Relaxed surfaces of CrFe7W12O48 (R3)

Miller indices refer to the conventional cell with roughly a = 9.2 Å, c = 48.2 Å. A slab's termination, or an adsorbate's site, needn't be the most stable one. Unless it was free, the lattice is the bulk crystal's, which may come from another functional.

A (10-14) slab with H2O added as an adsorbate (2 Cr, 14 Fe, 2 H, 97 O and 24 W atoms, net moment 4 μB), relaxed in r2SCAN+U with the first 40 atoms held:
139
Lattice="9.2194 0 0 0 19.2405 0 0 0 28.2165" pbc="T T F"
O 5.38 8.58 6.189
O 5.383 18.19 6.2
O 8.794 3.931 6.355
O 8.792 13.542 6.365
O 6.132 4.148 7.42
O 6.133 13.775 7.44
O 5.458 1.471 7.536
O 5.468 11.1 7.533
W 7.883 4.572 7.649
W 5.891 9.339 7.628
W 5.893 18.954 7.636
O 8.131 6.372 7.712
W 7.888 14.19 7.66
O 8.134 15.99 7.712
O 7.686 9.087 7.824
O 7.692 18.712 7.828
Fe 4.696 3.13 8.166
Fe 9.159 7.926 8.24
Fe 4.695 12.748 8.165
Fe 9.16 17.547 8.234
O 1.543 6.681 8.395
O 1.538 16.297 8.392
O 1.206 9.437 8.488
O 1.232 19.039 8.458
O 2.991 2.106 8.597
O 3.736 4.836 8.564
O 2.99 11.72 8.581
O 3.716 14.447 8.556
O 4.963 8.605 8.982
O 4.973 18.22 8.994
O 8.475 3.826 9.167
O 8.484 13.451 9.18
W 2.591 5.801 9.528
W 2.577 15.411 9.526
W 2.024 0.963 9.56
W 2.017 10.607 9.57
O 5.298 2.998 9.958
O 5.276 12.626 9.966
O 8.898 7.787 10.112
O 8.904 17.408 10.111
O 0.799 1.867 10.462
O 1.598 4.698 10.495
O 0.839 11.571 10.47
O 1.575 14.322 10.505
O 3.431 6.923 10.622
O 3.471 16.51 10.598
O 3.094 0.141 10.7
O 3.082 9.78 10.733
Fe 9.209 3.598 10.949
Fe 4.625 8.473 10.903
Fe 4.624 18.08 10.925
Cr 9.212 13.267 10.963
O 6.208 7.271 11.151
O 5.856 10.064 11.218
O 5.781 0.477 11.312
O 6.271 17.005 11.331
W 7.939 7.052 11.45
W 5.961 11.823 11.421
W 5.915 2.235 11.462
O 8.284 5.322 11.531
O 8.287 14.95 11.498
W 8.013 16.697 11.502
O 7.623 2.631 11.642
O 7.664 12.247 11.552
O 0.868 3.372 12.727
O 0.752 13.085 12.751
O 3.955 18.048 12.791
O 5.038 2.818 12.891
O 4.232 8.415 12.859
O 5.144 12.327 12.91
O 8.387 7.783 12.996
O 8.661 17.381 13.002
O 1.587 8.553 14.093
W 1.317 4.127 14.25
O 0.95 5.854 14.177
W 3.3 8.962 14.26
W 1.37 13.702 14.282
O 3.425 10.715 14.434
O 3.122 13.493 14.387
O 1.021 15.422 14.449
W 3.436 18.524 14.4
O 3.564 1.06 14.499
O 3.041 3.884 14.585
O 1.74 18.037 14.64
Fe 0.018 7.557 14.797
Fe 4.633 2.718 14.864
Fe 4.622 12.308 14.875
Fe 0.015 17.132 14.936
O 6.234 1.525 15.148
O 7.64 15.923 15.112
O 6.135 11.015 15.226
O 5.738 4.304 15.326
O 7.671 6.422 15.365
O 8.363 9.215 15.436
O 5.686 13.883 15.397
O 4.648 17.652 15.4
O 0.329 3.348 15.53
O 8.213 18.741 15.485
O 0.566 12.797 15.606
O 3.963 8.16 15.718
W 6.729 14.991 16.314
W 7.128 0.592 16.364
W 6.668 5.381 16.389
W 7.187 10.154 16.371
O 0.839 7.294 16.556
O 4.021 12.119 16.745
O 4.177 2.493 16.805
O 0.352 16.809 16.87
O 3.178 18.993 17.092
O 3.175 16.204 17.211
O 7.831 14.036 17.329
Cr 4.556 17.568 17.329
O 8.06 1.712 17.389
Fe 0.089 3.234 17.423
O 5.591 6.397 17.368
O 6.203 9.057 17.363
O 8.022 11.321 17.422
O 5.844 16.108 17.374
O 5.983 18.942 17.4
O 7.717 4.436 17.473
Fe 0.137 12.774 17.473
Fe 4.495 8.033 17.557
W 3.174 1.41 17.822
W 1.559 16.027 17.944
O 1.487 2.026 17.954
O 1.177 4.734 17.955
W 1.388 6.531 18.081
O 1.458 11.558 18.114
O 1.178 14.269 18.132
W 3.26 11.38 18.192
O 3.126 6.953 18.344
O 3.695 9.626 18.258
O 3.883 1.25 19.385
O 0.433 7.127 19.367
O 4.315 17.702 19.353
O 1.641 16.833 19.473
O 3.866 12.168 19.58
H 3.426 17.385 19.629
H 4.354 18.64 19.63

A (10-14) slab with NH3 added as an adsorbate (2 Cr, 14 Fe, 3 H, 1 N, 96 O and 24 W atoms, net moment 4 μB), relaxed in r2SCAN+U with the first 40 atoms held:
140
Lattice="9.2194 0 0 0 19.2405 0 0 0 28.2165" pbc="T T F"
O 5.38 8.58 6.189
O 5.383 18.19 6.2
O 8.794 3.931 6.355
O 8.792 13.542 6.365
O 6.132 4.148 7.42
O 6.133 13.775 7.44
O 5.458 1.471 7.536
O 5.468 11.1 7.533
W 7.883 4.572 7.649
W 5.891 9.339 7.628
W 5.893 18.954 7.636
O 8.131 6.372 7.712
W 7.888 14.19 7.66
O 8.134 15.99 7.712
O 7.686 9.087 7.824
O 7.692 18.712 7.828
Fe 4.696 3.13 8.166
Fe 9.159 7.926 8.24
Fe 4.695 12.748 8.165
Fe 9.16 17.547 8.234
O 1.543 6.681 8.395
O 1.538 16.297 8.392
O 1.206 9.437 8.488
O 1.232 19.039 8.458
O 2.991 2.106 8.597
O 3.736 4.836 8.564
O 2.99 11.72 8.581
O 3.716 14.447 8.556
O 4.963 8.605 8.982
O 4.973 18.22 8.994
O 8.475 3.826 9.167
O 8.484 13.451 9.18
W 2.591 5.801 9.528
W 2.577 15.411 9.526
W 2.024 0.963 9.56
W 2.017 10.607 9.57
O 5.298 2.998 9.958
O 5.276 12.626 9.966
O 8.898 7.787 10.112
O 8.904 17.408 10.111
O 0.794 1.87 10.448
O 1.596 4.698 10.49
O 0.815 11.552 10.453
O 1.576 14.303 10.478
O 3.428 6.925 10.626
O 3.429 16.523 10.627
O 3.082 0.139 10.727
O 3.082 9.786 10.736
Fe 4.623 8.476 10.902
Fe 4.621 18.076 10.935
Fe 9.203 3.602 10.953
Cr 9.217 13.25 10.954
O 5.838 0.453 11.232
O 6.201 7.274 11.153
O 5.868 10.07 11.201
O 6.224 16.897 11.183
W 5.92 2.208 11.447
W 7.934 7.057 11.449
W 5.954 11.826 11.423
W 7.961 16.664 11.447
O 8.284 5.329 11.535
O 8.314 14.932 11.506
O 7.652 12.267 11.581
O 7.616 2.647 11.656
O 0.875 3.381 12.719
O 0.84 13.023 12.699
O 5.007 2.718 12.883
O 4.237 8.482 12.861
O 5.085 12.317 12.891
O 4.244 18.079 12.894
O 8.38 7.8 12.989
O 8.459 17.407 12.97
O 1.581 8.569 14.066
W 1.328 4.149 14.236
O 0.945 5.872 14.16
W 1.34 13.741 14.225
O 0.931 15.456 14.23
O 1.647 18.133 14.216
W 3.282 9.005 14.256
W 3.359 18.572 14.354
O 3.367 10.76 14.472
O 3.087 13.555 14.476
O 3.448 1.092 14.593
O 3.06 3.927 14.553
Fe 0.015 7.575 14.786
Fe 0.021 17.19 14.798
Fe 4.613 2.724 14.875
Fe 4.606 12.33 14.857
O 6.166 1.449 15.129
O 6.082 10.968 15.183
O 7.605 16.079 15.25
O 5.8 4.281 15.264
O 5.805 13.846 15.278
O 7.669 6.451 15.351
O 8.363 9.242 15.424
O 8.379 18.883 15.369
O 0.342 3.374 15.519
O 0.41 12.891 15.504
O 3.944 8.186 15.703
O 4.068 17.735 15.751
W 7.2 0.592 16.288
W 7.164 10.169 16.343
W 6.68 15.004 16.308
W 6.666 5.388 16.352
O 0.847 7.332 16.54
O 0.667 16.898 16.619
O 4.193 2.627 16.806
O 4.1 12.201 16.76
O 5.548 6.394 17.299
O 5.593 15.984 17.307
O 6.207 18.737 17.271
O 8.028 1.757 17.354
Fe 0.094 3.265 17.412
O 6.211 9.062 17.359
O 7.971 11.39 17.358
Fe 0.106 12.834 17.386
O 7.798 14.131 17.387
O 7.724 4.479 17.461
Fe 4.492 8.057 17.533
Cr 4.595 17.649 17.661
O 1.191 4.774 17.927
O 1.24 14.311 17.909
O 3.6 0.029 18.025
O 1.479 2.076 17.959
O 1.443 11.599 17.961
W 3.268 1.791 18.104
W 1.388 6.569 18.069
W 3.242 11.431 18.138
W 1.361 16.114 18.071
O 3.688 9.681 18.193
O 3.082 16.589 18.234
O 3.121 7.009 18.352
O 0.416 7.152 19.349
O 0.468 16.633 19.444
O 3.83 2.366 19.614
O 3.757 12.193 19.578
N 5.284 17.572 19.623
H 6.293 17.463 19.66
H 4.859 16.787 20.105
H 5.036 18.421 20.122

A (10-14) slab with NH3 added as an adsorbate (2 Cr, 14 Fe, 3 H, 1 N, 96 O and 24 W atoms, net moment 4 μB), relaxed in r2SCAN+U with the first 40 atoms held:
140
Lattice="9.2194 0 0 0 19.2405 0 0 0 28.2165" pbc="T T F"
O 3.839 2.543 6.189
O 3.819 12.228 6.194
O 0.459 16.859 6.335
O 0.427 7.252 6.352
O 3.094 7.03 7.409
O 3.747 9.706 7.533
O 3.094 16.66 7.468
O 3.703 0.061 7.586
W 3.307 1.825 7.642
W 1.342 6.61 7.642
W 3.31 11.464 7.629
O 1.093 4.811 7.711
O 1.105 14.43 7.728
W 1.344 16.233 7.655
O 1.51 2.091 7.813
O 1.513 11.708 7.823
Fe 0.052 3.256 8.222
Fe 4.524 8.055 8.156
Fe 0.056 12.89 8.235
Cr 4.538 17.68 8.17
O 7.98 1.75 8.44
O 7.68 4.502 8.37
O 7.984 11.392 8.442
O 7.675 14.146 8.36
O 5.49 6.344 8.543
O 5.481 16 8.548
O 6.232 9.077 8.573
O 6.192 18.699 8.587
O 4.233 2.577 8.988
O 4.227 12.2 8.987
O 0.756 7.351 9.165
O 0.717 16.988 9.154
W 7.186 0.588 9.54
W 6.634 5.38 9.506
W 7.201 10.218 9.538
W 6.626 15.024 9.495
O 3.938 17.804 9.933
O 3.932 8.172 9.954
O 0.308 3.384 10.101
O 0.295 13.013 10.116
O 8.435 9.314 10.424
O 8.41 18.922 10.435
O 7.628 6.487 10.461
O 7.617 16.11 10.482
O 5.792 4.265 10.612
O 5.779 13.897 10.582
O 6.138 1.418 10.708
O 6.145 11.04 10.708
Fe 4.593 2.725 10.899
Fe 0.013 7.584 10.944
Fe 4.605 12.337 10.926
Fe 0.009 17.195 10.946
O 3.358 1.115 11.196
O 3.008 3.909 11.155
O 3.4 10.715 11.245
O 2.995 13.497 11.178
W 1.27 4.118 11.438
W 3.303 8.959 11.442
W 3.296 18.601 11.409
O 0.915 5.844 11.525
W 1.261 13.735 11.453
O 0.93 15.469 11.526
O 1.602 8.529 11.648
O 1.604 18.153 11.625
O 8.31 7.793 12.698
O 8.341 17.423 12.713
O 4.989 2.673 12.852
O 4.205 8.433 12.877
O 5.017 12.361 12.883
O 4.206 18.118 12.854
O 0.822 3.378 12.977
O 0.774 12.985 12.975
O 7.638 2.597 14.067
O 8.238 5.298 14.138
O 8.272 14.902 14.102
W 7.864 7.025 14.218
O 7.629 12.246 14.183
W 7.868 16.621 14.206
W 5.937 2.164 14.257
W 5.915 11.827 14.325
O 5.857 0.411 14.51
O 5.806 10.062 14.524
O 6.13 16.825 14.504
O 6.139 7.251 14.562
Cr 9.192 13.263 14.747
Fe 9.193 3.617 14.777
Fe 4.608 18.078 14.837
Fe 4.59 8.486 14.868
O 3.134 0.216 15.148
O 3.053 9.793 15.079
O 1.538 14.356 15.249
O 3.365 16.584 15.177
O 1.533 4.758 15.323
O 3.4 6.933 15.279
O 0.861 1.951 15.405
O 0.833 11.625 15.385
O 8.867 7.792 15.49
O 8.826 17.381 15.513
O 5.271 3.009 15.684
O 5.233 12.617 15.761
W 2.052 1.009 16.314
W 2.533 5.806 16.345
W 2.007 10.626 16.257
W 2.533 15.43 16.25
O 8.37 3.854 16.533
O 8.429 13.599 16.492
O 5.002 8.619 16.791
O 5.057 18.179 16.757
O 3.68 14.462 17.187
O 3.007 2.107 17.338
O 3.649 4.784 17.277
O 1.174 9.429 17.287
O 3.003 11.675 17.275
O 1.233 19.027 17.321
Fe 9.114 7.928 17.381
O 1.485 16.305 17.393
Fe 9.135 17.558 17.392
Fe 4.717 3.124 17.514
O 1.474 6.702 17.463
Fe 4.678 12.78 17.693
O 8 6.419 17.901
O 7.727 9.117 17.921
O 7.752 18.787 17.872
O 8.071 16.081 18.03
O 5.529 1.485 18.136
W 7.815 4.625 18.053
W 5.942 9.366 18.132
W 7.91 14.275 18.06
W 5.961 18.973 18.095
O 5.588 11.128 18.189
O 6.083 4.169 18.335
O 6.187 13.828 18.339
O 8.786 4.059 19.34
O 8.918 13.63 19.294
O 5.425 8.669 19.605
N 3.772 12.994 19.636
H 2.767 13.128 19.572
O 5.482 18.239 19.562
H 4.17 13.795 20.114
H 3.942 12.171 20.205

A (10-14) slab with NH3 added as an adsorbate (2 Cr, 14 Fe, 3 H, 1 N, 96 O and 24 W atoms, net moment 4 μB), relaxed in r2SCAN+U with the first 40 atoms held:
140
Lattice="9.2194 0 0 0 19.2405 0 0 0 28.2165" pbc="T T F"
O 5.38 8.58 6.189
O 5.383 18.19 6.2
O 8.794 3.931 6.355
O 8.792 13.542 6.365
O 6.132 4.148 7.42
O 6.133 13.775 7.44
O 5.458 1.471 7.536
O 5.468 11.1 7.533
W 7.883 4.572 7.649
W 5.891 9.339 7.628
W 5.893 18.954 7.636
O 8.131 6.372 7.712
W 7.888 14.19 7.66
O 8.134 15.99 7.712
O 7.686 9.087 7.824
O 7.692 18.712 7.828
Fe 4.696 3.13 8.166
Fe 9.159 7.926 8.24
Fe 4.695 12.748 8.165
Fe 9.16 17.547 8.234
O 1.543 6.681 8.395
O 1.538 16.297 8.392
O 1.206 9.437 8.488
O 1.232 19.039 8.458
O 2.991 2.106 8.597
O 3.736 4.836 8.564
O 2.99 11.72 8.581
O 3.716 14.447 8.556
O 4.963 8.605 8.982
O 4.973 18.22 8.994
O 8.475 3.826 9.167
O 8.484 13.451 9.18
W 2.591 5.801 9.528
W 2.577 15.411 9.526
W 2.024 0.963 9.56
W 2.017 10.607 9.57
O 5.298 2.998 9.958
O 5.276 12.626 9.966
O 8.898 7.787 10.112
O 8.904 17.408 10.111
O 0.799 1.87 10.456
O 1.591 4.696 10.477
O 0.813 11.551 10.453
O 1.576 14.304 10.481
O 3.428 6.923 10.629
O 3.429 16.523 10.626
O 3.081 0.135 10.726
O 3.081 9.787 10.735
Fe 4.623 8.474 10.899
Fe 4.623 18.076 10.921
Fe 9.204 3.606 10.962
Cr 9.216 13.247 10.954
O 5.826 0.457 11.244
O 6.204 7.287 11.171
O 5.867 10.073 11.199
O 6.22 16.892 11.17
W 5.951 11.827 11.425
W 7.956 16.661 11.445
W 5.911 2.214 11.455
O 8.274 5.328 11.528
W 7.939 7.058 11.45
O 8.312 14.93 11.505
O 7.65 12.269 11.583
O 7.609 2.649 11.663
O 0.89 3.451 12.717
O 0.838 13.006 12.701
O 4.987 2.729 12.883
O 4.228 8.491 12.851
O 5.078 12.315 12.893
O 4.236 18.05 12.885
O 8.423 7.795 12.98
O 8.428 17.395 12.979
O 1.596 8.522 14.109
O 1.613 18.147 14.143
W 1.341 13.743 14.217
O 0.946 15.461 14.181
W 1.251 4.082 14.32
O 0.91 5.827 14.321
W 3.29 8.993 14.262
W 3.327 18.539 14.324
O 3.354 10.749 14.492
O 3.087 13.552 14.481
O 3.458 1.039 14.597
O 2.973 3.775 14.677
Fe 9.218 7.559 14.805
Fe 0.019 17.171 14.801
Fe 4.617 2.707 14.881
Fe 4.602 12.321 14.862
O 6.172 1.392 15.06
O 6.069 10.962 15.179
O 5.772 4.267 15.267
O 7.577 6.504 15.275
O 5.819 13.832 15.289
O 7.639 16.048 15.291
O 0.112 3.23 15.398
O 8.362 9.268 15.373
O 8.386 18.842 15.413
O 0.404 12.931 15.514
O 3.99 8.159 15.682
O 3.991 17.662 15.74
W 7.16 0.551 16.27
W 6.669 5.395 16.314
W 7.17 10.164 16.323
W 6.69 14.977 16.335
O 0.692 7.393 16.641
O 0.784 16.861 16.576
O 4.344 2.493 16.838
O 4.107 12.192 16.771
O 6.142 18.682 17.219
O 1.47 4.655 17.292
O 5.579 6.369 17.328
O 6.238 9.04 17.341
O 7.982 11.378 17.342
O 5.582 15.969 17.304
O 7.926 1.718 17.376
O 1.51 1.811 17.391
Fe 0.088 3.149 17.385
O 7.813 4.537 17.366
Fe 0.114 12.823 17.401
O 7.789 14.104 17.428
Fe 4.52 8.032 17.513
Cr 4.538 17.601 17.541
W 1.454 6.354 17.891
O 1.241 14.293 17.946
W 3.205 1.685 17.973
O 1.45 11.572 17.95
W 3.247 11.394 18.132
W 1.406 16.096 18.072
O 3.651 19.185 18.143
O 3.12 6.95 18.249
O 3.697 9.642 18.172
O 3.141 16.545 18.283
O 0.513 6.362 19.333
O 0.492 16.667 19.4
O 3.265 2.457 19.51
N 0.165 3.36 19.511
O 3.753 12.13 19.586
H 0.076 4.352 19.74
H 1.06 3.037 19.88
H 8.643 2.859 19.984

A (10-14) slab with NH3 added as an adsorbate (2 Cr, 14 Fe, 3 H, 1 N, 96 O and 24 W atoms, net moment 4 μB), relaxed in r2SCAN+U with the first 40 atoms held:
140
Lattice="9.2194 0 0 0 19.2405 0 0 0 28.2165" pbc="T T F"
O 3.839 2.543 6.189
O 3.819 12.228 6.194
O 0.459 16.859 6.335
O 0.427 7.252 6.352
O 3.094 7.03 7.409
O 3.747 9.706 7.533
O 3.094 16.66 7.468
O 3.703 0.061 7.586
W 3.307 1.825 7.642
W 1.342 6.61 7.642
W 3.31 11.464 7.629
O 1.093 4.811 7.711
O 1.105 14.43 7.728
W 1.344 16.233 7.655
O 1.51 2.091 7.813
O 1.513 11.708 7.823
Fe 0.052 3.256 8.222
Fe 4.524 8.055 8.156
Fe 0.056 12.89 8.235
Cr 4.538 17.68 8.17
O 7.98 1.75 8.44
O 7.68 4.502 8.37
O 7.984 11.392 8.442
O 7.675 14.146 8.36
O 5.49 6.344 8.543
O 5.481 16 8.548
O 6.232 9.077 8.573
O 6.192 18.699 8.587
O 4.233 2.577 8.988
O 4.227 12.2 8.987
O 0.756 7.351 9.165
O 0.717 16.988 9.154
W 7.186 0.588 9.54
W 6.634 5.38 9.506
W 7.201 10.218 9.538
W 6.626 15.024 9.495
O 3.938 17.804 9.933
O 3.932 8.172 9.954
O 0.308 3.384 10.101
O 0.295 13.013 10.116
O 7.633 6.488 10.45
O 8.429 9.315 10.434
O 8.41 18.922 10.436
O 7.616 16.108 10.485
O 5.789 4.267 10.613
O 5.776 13.897 10.578
O 6.14 1.418 10.707
O 6.141 11.04 10.704
Fe 4.594 2.726 10.898
Fe 4.597 12.337 10.901
Fe 0.007 17.199 10.945
Fe 0.013 7.58 10.954
O 3.376 1.103 11.215
O 3.003 3.888 11.177
O 3.395 10.716 11.239
O 2.995 13.503 11.171
W 1.264 4.118 11.441
W 3.311 8.96 11.448
W 3.301 18.59 11.419
O 0.928 5.847 11.515
W 1.262 13.741 11.454
O 0.934 15.473 11.517
O 1.604 18.154 11.623
O 1.612 8.525 11.657
O 8.306 7.733 12.7
O 8.342 17.429 12.718
O 5.008 2.686 12.842
O 5.04 12.371 12.843
O 4.228 8.457 12.884
O 4.194 18.091 12.872
O 0.773 3.392 12.972
O 0.801 13.022 13.001
O 7.627 2.636 14.125
O 7.668 12.251 14.125
O 8.278 14.924 14.125
W 7.873 16.644 14.221
W 5.929 2.182 14.265
O 8.259 5.348 14.301
W 7.943 7.099 14.303
W 5.947 11.881 14.282
O 5.846 0.428 14.516
O 6.135 16.843 14.523
O 5.771 10.148 14.59
O 6.233 7.427 14.682
Fe 9.208 3.64 14.803
Cr 9.194 13.287 14.772
Fe 4.584 8.509 14.886
Fe 4.607 18.084 14.861
O 3.037 9.838 15.054
O 3.125 0.194 15.154
O 1.61 4.725 15.257
O 3.433 6.943 15.27
O 1.517 14.386 15.325
O 3.395 16.563 15.267
O 0.87 1.939 15.363
O 9.098 7.929 15.382
O 0.833 11.659 15.426
O 8.827 17.421 15.523
O 5.223 3.038 15.667
O 5.287 12.787 15.674
W 2.045 1.016 16.305
W 2.531 5.812 16.309
W 2.042 10.677 16.267
W 2.512 15.447 16.338
O 8.363 13.599 16.501
O 8.525 3.81 16.639
O 4.845 8.712 16.844
O 5.06 18.228 16.778
O 3.068 11.754 17.242
O 2.996 2.127 17.32
O 3.617 4.815 17.306
O 7.74 6.548 17.295
O 7.686 9.393 17.343
O 1.259 9.496 17.348
O 3.612 14.452 17.313
O 1.208 19.063 17.33
O 1.402 6.673 17.376
Fe 9.117 8.051 17.367
O 1.461 16.357 17.442
Fe 9.106 17.597 17.41
Fe 4.695 3.166 17.498
Fe 4.724 12.831 17.505
W 7.757 4.846 17.889
O 7.741 18.828 17.918
W 6.008 9.496 17.972
O 8.03 16.109 18.001
O 5.528 1.551 18.144
W 7.828 14.308 18.053
W 5.949 19.034 18.119
O 6.088 4.248 18.237
O 5.551 11.229 18.187
O 6.087 13.892 18.317
O 8.694 4.828 19.33
O 8.783 13.656 19.314
N 9.019 7.883 19.495
O 5.991 8.692 19.493
O 5.451 18.324 19.589
H 9.165 6.907 19.752
H 8.088 8.156 19.816
H 0.489 8.449 19.973

A (10-14) slab with NH3 added as an adsorbate (2 Cr, 14 Fe, 3 H, 1 N, 96 O and 24 W atoms, net moment 4 μB), relaxed in r2SCAN+U with the first 40 atoms held:
140
Lattice="9.2194 0 0 0 19.2405 0 0 0 28.2165" pbc="T T F"
O 5.38 8.58 6.189
O 5.383 18.19 6.2
O 8.794 3.931 6.355
O 8.792 13.542 6.365
O 6.132 4.148 7.42
O 6.133 13.775 7.44
O 5.458 1.471 7.536
O 5.468 11.1 7.533
W 7.883 4.572 7.649
W 5.891 9.339 7.628
W 5.893 18.954 7.636
O 8.131 6.372 7.712
W 7.888 14.19 7.66
O 8.134 15.99 7.712
O 7.686 9.087 7.824
O 7.692 18.712 7.828
Fe 4.696 3.13 8.166
Fe 9.159 7.926 8.24
Fe 4.695 12.748 8.165
Fe 9.16 17.547 8.234
O 1.543 6.681 8.395
O 1.538 16.297 8.392
O 1.206 9.437 8.488
O 1.232 19.039 8.458
O 2.991 2.106 8.597
O 3.736 4.836 8.564
O 2.99 11.72 8.581
O 3.716 14.447 8.556
O 4.963 8.605 8.982
O 4.973 18.22 8.994
O 8.475 3.826 9.167
O 8.484 13.451 9.18
W 2.591 5.801 9.528
W 2.577 15.411 9.526
W 2.024 0.963 9.56
W 2.017 10.607 9.57
O 5.298 2.998 9.958
O 5.276 12.626 9.966
O 8.898 7.787 10.112
O 8.904 17.408 10.111
O 0.804 1.874 10.461
O 1.597 4.7 10.496
O 0.82 11.558 10.454
O 1.578 14.308 10.489
O 3.43 6.925 10.622
O 3.442 16.519 10.615
O 3.085 0.138 10.717
O 3.077 9.782 10.739
Fe 4.62 8.481 10.907
Fe 4.625 18.072 10.923
Fe 9.204 3.603 10.954
Cr 9.216 13.254 10.956
O 6.204 7.287 11.157
O 5.841 10.083 11.237
O 6.241 16.924 11.219
O 5.816 0.458 11.262
W 7.935 7.056 11.449
W 5.952 11.841 11.432
W 5.917 2.215 11.452
O 8.27 5.325 11.522
O 8.314 14.938 11.513
W 7.979 16.675 11.466
O 7.618 2.636 11.647
O 7.657 12.26 11.567
O 0.836 3.412 12.747
O 0.813 13.025 12.712
O 4.157 18.024 12.846
O 5.017 2.752 12.886
O 4.233 8.454 12.867
O 5.115 12.378 12.903
O 8.391 7.775 12.997
O 8.513 17.416 12.979
O 1.579 8.588 14.061
O 0.974 5.873 14.247
W 1.341 13.752 14.226
O 0.956 15.472 14.229
W 1.321 4.139 14.274
W 3.283 9.017 14.25
O 3.387 10.775 14.416
O 3.09 13.566 14.447
O 1.666 18.153 14.366
W 3.407 18.506 14.373
O 3.625 1.012 14.622
O 3.046 3.86 14.564
Fe 0.024 7.599 14.799
Fe 0.018 17.175 14.843
Fe 4.658 2.732 14.881
Fe 4.601 12.361 14.866
O 6.323 1.623 15.134
O 6.09 11.028 15.177
O 7.611 16.036 15.214
O 5.73 4.369 15.267
O 7.697 6.454 15.398
O 8.342 9.269 15.386
O 5.712 13.913 15.398
O 8.324 18.834 15.433
O 0.452 12.916 15.54
O 0.356 3.344 15.562
O 4.226 17.553 15.632
O 3.933 8.23 15.721
W 7.22 0.655 16.32
W 7.161 10.195 16.325
W 6.652 5.408 16.375
W 6.694 15.044 16.359
O 0.843 7.452 16.567
O 4.048 12.16 16.746
O 0.595 16.814 16.677
O 4.227 2.586 16.819
O 5.567 6.43 17.343
O 6.202 9.09 17.333
O 6.072 18.92 17.257
O 8.128 1.721 17.428
O 7.975 11.39 17.362
Fe 0.113 12.82 17.419
O 7.817 14.126 17.389
O 5.754 16.11 17.423
Fe 0.097 3.294 17.46
O 7.664 4.424 17.46
Fe 4.493 8.083 17.549
Cr 4.562 17.666 17.572
O 3.293 19.156 17.581
O 1.105 4.876 17.926
W 3.263 1.654 18.019
O 1.429 11.553 17.989
O 1.221 14.263 18.038
O 1.544 2.216 18.099
W 1.37 6.657 18.084
W 1.398 16.069 18.095
O 3.144 16.467 18.075
W 3.229 11.423 18.163
O 3.708 9.683 18.268
O 3.122 7.02 18.352
O 0.432 7.261 19.379
O 0.675 16.687 19.523
O 4.028 1.773 19.555
O 3.744 12.239 19.573
N 4.975 17.929 19.596
H 5.938 17.694 19.815
H 4.815 18.899 19.871
H 4.371 17.335 20.156

A (10-14) slab (2 Cr, 14 Fe, 96 O and 24 W atoms, net moment 4 μB), relaxed in r2SCAN+U with the first 40 atoms held:
136
Lattice="9.2194 0 0 0 19.2405 0 0 0 28.2165" pbc="T T F"
O 5.38 8.58 6.189
O 5.383 18.19 6.2
O 8.794 3.931 6.355
O 8.792 13.542 6.365
O 6.132 4.148 7.42
O 6.133 13.775 7.44
O 5.458 1.471 7.536
O 5.468 11.1 7.533
W 7.883 4.572 7.649
W 5.891 9.339 7.628
W 5.893 18.954 7.636
O 8.131 6.372 7.712
W 7.888 14.19 7.66
O 8.134 15.99 7.712
O 7.686 9.087 7.824
O 7.692 18.712 7.828
Fe 4.696 3.13 8.166
Fe 9.159 7.926 8.24
Fe 4.695 12.748 8.165
Fe 9.16 17.547 8.234
O 1.543 6.681 8.395
O 1.538 16.297 8.392
O 1.206 9.437 8.488
O 1.232 19.039 8.458
O 2.991 2.106 8.597
O 3.736 4.836 8.564
O 2.99 11.72 8.581
O 3.716 14.447 8.556
O 4.963 8.605 8.982
O 4.973 18.22 8.994
O 8.475 3.826 9.167
O 8.484 13.451 9.18
W 2.591 5.801 9.528
W 2.577 15.411 9.526
W 2.024 0.963 9.56
W 2.017 10.607 9.57
O 5.298 2.998 9.958
O 5.276 12.626 9.966
O 8.898 7.787 10.112
O 8.904 17.408 10.111
O 0.794 1.869 10.447
O 1.596 4.699 10.492
O 0.816 11.554 10.454
O 1.576 14.305 10.48
O 3.43 6.924 10.624
O 3.43 16.524 10.625
O 3.082 0.139 10.727
O 3.08 9.784 10.736
Fe 4.623 8.477 10.905
Fe 4.623 18.075 10.921
Fe 9.204 3.604 10.953
Cr 9.217 13.25 10.956
O 5.834 0.453 11.237
O 6.204 7.278 11.155
O 5.857 10.075 11.216
O 6.222 16.898 11.184
W 5.92 2.209 11.448
W 5.952 11.832 11.428
W 7.96 16.664 11.448
O 8.284 5.329 11.536
W 7.937 7.059 11.451
O 8.311 14.931 11.505
O 7.654 12.265 11.578
O 7.617 2.644 11.653
O 0.878 3.374 12.717
O 0.837 13.025 12.704
O 5.013 2.725 12.884
O 4.229 8.466 12.859
O 5.094 12.34 12.896
O 4.221 18.077 12.879
O 8.384 7.805 12.989
O 8.449 17.397 12.978
O 0.956 5.877 14.131
O 1.58 8.577 14.081
W 1.33 4.154 14.228
W 1.338 13.747 14.229
O 0.954 15.469 14.215
O 1.621 18.159 14.183
W 3.286 9.002 14.258
W 3.329 18.587 14.322
O 3.419 1.1 14.541
O 3.382 10.758 14.459
O 3.083 13.545 14.491
O 3.061 3.928 14.557
Fe 0.02 7.569 14.789
Fe 0.015 17.177 14.814
Fe 4.614 2.726 14.876
Fe 4.613 12.327 14.868
O 6.134 1.404 15.124
O 6.094 10.968 15.172
O 5.804 4.259 15.284
O 7.675 6.431 15.33
O 5.805 13.849 15.315
O 7.636 16.049 15.279
O 8.363 9.224 15.445
O 8.349 18.849 15.402
O 0.333 3.4 15.513
O 0.391 12.923 15.51
O 3.951 8.187 15.703
O 4.048 17.743 15.728
W 7.169 0.573 16.305
W 7.165 10.17 16.346
W 6.687 15.001 16.345
W 6.678 5.383 16.353
O 0.851 7.28 16.533
O 0.745 16.91 16.603
O 4.178 2.57 16.788
O 4.107 12.177 16.762
O 7.996 1.765 17.336
O 5.568 6.402 17.29
O 5.595 16.021 17.304
O 6.165 18.735 17.303
Fe 0.091 3.249 17.408
O 6.199 9.08 17.367
O 7.974 11.395 17.351
Fe 0.108 12.844 17.402
O 7.79 14.13 17.438
O 7.738 4.489 17.467
Fe 4.492 8.054 17.539
Cr 4.542 17.653 17.546
O 1.461 2.024 17.895
O 1.204 4.737 17.95
O 1.261 14.315 17.891
O 1.44 11.6 17.958
W 3.246 1.761 18.1
W 1.399 6.535 18.07
W 3.237 11.415 18.14
W 1.409 16.115 18.067
O 3.604 19.234 18.07
O 3.666 9.661 18.197
O 3.132 6.982 18.339
O 3.143 16.584 18.255
O 0.43 7.134 19.342
O 0.512 16.633 19.425
O 3.76 2.412 19.59
O 3.755 12.169 19.58
